Relaxed crystal structures

Nd2O3 (C2/m), relaxed in PBEsol:
{"group": "C2/m", "cell": {"a": 14.302, "b": 3.674, "c": 8.953, "beta": 99.77}, "sites": [["Nd", "4i", 0.6348, 0, 0.4885], ["Nd", "4i", 0.6899, 0, 0.1378], ["Nd", "4i", 0.9659, 0, 0.189], ["O", "4i", 0.1297, 0, 0.2867], ["O", "4i", 0.8245, 0, 0.0261], ["O", "4i", 0.7983, 0, 0.3721], ["O", "4i", 0.4745, 0, 0.3447], ["O", "2b", 0, 0.5, 0]]}

Nd6O8(O2) (C2/m), relaxed in r2SCAN:
{"group": "C2/m", "cell": {"a": 13.694, "b": 3.964, "c": 9.429, "beta": 106.63}, "sites": [["Nd", "4i", 0.6453, 0, 0.531], ["Nd", "4i", 0.6912, 0, 0.128], ["Nd", "4i", 0.9722, 0, 0.222], ["O", "4i", 0.1625, 0, 0.3455], ["O", "4i", 0.8283, 0, 0.0059], ["O", "4i", 0.8338, 0, 0.3262], ["O", "4i", 0.4876, 0, 0.3521], ["O", "4i", 0.5043, 0, 0.0798]]}

Nd2(O2)3 (R-3c), relaxed in r2SCAN:
{"group": "R-3c", "cell": {"a": 6.012, "c": 19.962}, "sites": [["Nd", "12c", 0, 0, 0.3699], ["O", "36f", 0.2633, -0.0658, 0.2169]]}

Nd2O3 (P4/mbm), relaxed in r2SCAN:
{"group": "P4/mbm", "cell": {"a": 6.581, "c": 3.335}, "sites": [["Nd", "4g", 0.3202, 0.8202, 0], ["O", "2a", 0, 0, 0], ["O", "4h", 0.1386, 0.6386, 0.5]]}
